Relaxed surfaces of Hg3In2Se3S3 (R3)

Miller indices refer to the conventional cell with roughly a = 7.1 Å, c = 20.2 Å. A slab's termination, or an adsorbate's site, needn't be the most stable one. Unless it was free, the lattice is the bulk crystal's, which may come from another functional.

A (11-20) slab (9 Hg, 6 In, 9 S and 9 Se atoms), relaxed in r2SCAN+rVV10 with the first 11 atoms held:
33
Lattice="7.8895 0 0 1.2071 10.654 0 0 0 23.1257" pbc="T T F"
Se 6.068 1.332 10.8
Se 3.28 4.532 10.8
In 7.342 7.079 10.8
Se 1.627 8.443 10.8
In 5.076 10.606 10.8
Hg 3.557 6.866 11.841
Hg 5.495 3.776 11.865
S 5.559 8.418 11.927
S 7.737 4.946 12.04
S 2.151 1.273 12.065
Hg 9.085 10.631 12.325
Se 0.249 0.167 6.626
Se 4.44 2.852 6.846
Se 2.73 6.528 6.993
In 2.303 1.544 7.661
Hg 6.361 1.494 8.036
In 0.88 5.259 8.079
Hg 2.215 8.842 8.183
Hg 4.508 4.937 8.512
S 6.664 6.473 8.481
S 4.614 10.115 8.476
S 0.718 3.032 8.883
In 2.955 1.708 14.412
In 8.456 5.232 14.432
Se 2.645 6.907 14.413
Se 4.858 3.438 14.529
Se 7.878 9.914 14.576
Hg 6.811 1.817 14.883
Hg 4.972 6.47 15.166
Hg 2.367 9.735 15.306
S 1.062 3.021 15.446
S 4.592 10.341 15.708
S 7.145 6.557 15.984

A (11-20) slab (9 Hg, 6 In, 9 S and 9 Se atoms), relaxed in r2SCAN+rVV10 with the first 17 atoms held:
33
Lattice="7.8895 0 0 1.2071 10.654 0 0 0 25.2059" pbc="T T F"
Hg 6.898 1.539 10.577
Hg 2.154 9.103 10.601
S 1.011 3.091 10.663
S 6.7 6.6 10.8
S 4.395 10.273 10.775
Hg 4.537 5.304 11.061
Se 6.068 1.332 13.166
Se 3.28 4.532 13.166
In 7.342 7.079 13.166
Se 1.627 8.443 13.166
In 5.076 10.606 13.166
Hg 5.495 3.776 14.231
Hg 3.557 6.866 14.207
S 5.559 8.418 14.293
S 2.151 1.273 14.431
S 7.737 4.946 14.405
Hg 9.085 10.631 14.691
S 2.444 1.386 7.193
Hg 0.553 0.283 7.911
Se 7.889 9.9 9.299
Se 5.149 3.247 9.421
Se 2.835 6.725 9.39
In 3.011 1.874 9.534
In 0.864 5.424 10.167
In 1.224 4.977 16.434
In 2.978 1.696 16.794
Se 4.893 3.457 16.92
Se 2.977 6.665 16.878
Se 8.023 9.725 16.948
Hg 6.57 1.594 17.173
Hg 2.564 9.492 17.516
S 0.966 2.927 17.7
S 4.716 10.31 17.988

A (02-21) slab (12 Hg, 8 In, 12 S and 12 Se atoms), relaxed in r2SCAN+rVV10 with the first 16 atoms held:
44
Lattice="7.2609 0 0 -3.6304 13.5305 0 0 0 26.5713" pbc="T T F"
S 4.757 8.424 11.218
Se 0 11.078 11.649
Hg -2.106 12.537 11.864
S 1.265 1.505 12.204
In 3.63 2.284 12.392
Se 3.63 4.82 12.79
Hg 1.065 5.564 13.189
S 1.239 8.085 13.382
In 3.63 8.842 13.42
Hg 1.041 12.251 13.686
Se 3.63 11.407 13.822
S 4.757 1.172 14.324
Se 0 3.825 14.755
Hg 5.155 5.285 14.97
S 4.895 7.783 15.31
In 0 8.562 15.498
S -2.267 8.852 7.493
Se 0.373 12.361 7.525
Hg 2.119 0.393 7.982
S 0.678 2.246 8.04
Se 3.977 4.905 8.049
In -0.292 9.965 8.2
Hg 1.826 4.992 9.195
S 1.343 8.504 9.165
In 3.511 9.586 9.293
Se 3.801 12.129 9.576
Hg 4.62 6.377 9.92
Hg 1.312 12.756 10.138
S 4.762 1.743 10.285
In -0.105 2.431 10.337
Se -0.127 5.036 10.762
Se -0.069 11.108 15.945
S 1.114 0.952 16.039
Hg -2.671 11.844 16.206
In 3.438 1.693 16.376
Hg 0.768 5.434 16.55
Se 3.532 4.256 17
S 0.954 7.571 17.518
Hg 1.657 11.613 17.681
In -0.084 0.973 18.233
S 4.658 0.665 18.258
Hg 5.527 3.846 18.424
Se 3.921 11.868 18.767
Se 0.377 3.168 19.487

A (10-14) slab (18 Hg, 12 In, 18 S and 18 Se atoms), relaxed in r2SCAN+rVV10 with the first 24 atoms held:
66
Lattice="10.7221 0 0 0 14.5217 0 0 0 26.099" pbc="T T F"
Hg 3.483 2.566 11.09
Hg 3.483 9.827 11.09
Se 2.768 0 11.538
S 8.102 2.504 11.548
Se 2.768 7.261 11.538
S 8.102 9.765 11.548
Hg 4.893 5.736 12.213
Hg 4.893 12.997 12.213
In 10.222 3.63 12.275
In 10.222 10.891 12.275
S 9.815 6.022 12.914
S 9.815 13.283 12.914
Hg 6.335 2.59 13.363
Se 3.984 3.63 13.375
Hg 6.335 9.85 13.363
Se 3.984 10.891 13.375
In 1.167 0 13.546
In 1.167 7.261 13.546
S 0.619 2.366 14.13
S 0.619 9.627 14.13
Se 6.036 0 14.164
Se 6.036 7.261 14.164
Hg 8.4 6.196 15.009
Hg 8.4 13.457 15.009
Se 8.186 10.763 7.3
Se 8.452 3.613 7.5
S 3.785 12.992 7.622
S 3.804 5.886 7.675
Hg 1.563 13.641 8.042
Se 9.913 14.251 8.178
Hg 9.362 5.729 8.362
Hg 1.832 6.825 8.564
Hg 10.25 10.675 8.631
S 4.879 2.316 8.986
S 4.923 9.62 9.026
Hg 10.669 1.857 9.135
In 5.154 7.191 9.135
In 4.924 14.372 9.184
Se 10.395 7.737 9.307
In 6.988 3.542 9.584
In 7.043 10.904 9.568
Se 1.098 3.796 10.223
S 6.773 5.927 10.45
Se 1.243 11.256 10.356
S 6.716 13.266 10.422
S 2.304 5.999 15.332
Se 7.891 3.54 15.421
Se 7.793 10.769 15.506
S 1.968 13.935 15.781
In 4.359 14.25 16.12
In 4.381 7.232 16.164
Hg 10.237 1.956 16.363
Hg 10.293 9.541 16.629
In 5.857 3.875 16.804
In 5.583 10.882 16.786
Hg 0.46 5.88 16.99
S 3.78 9.365 17.082
Se 8.674 0.151 17.308
Se 9.08 7.285 17.258
S 4.74 1.835 17.609
Hg 10.274 12.842 17.834
Hg 2.622 2.824 17.877
S 5.254 12.933 17.95
S 4.871 5.647 17.989
Se 0.365 3.599 18.335
Se 0.862 10.884 18.345
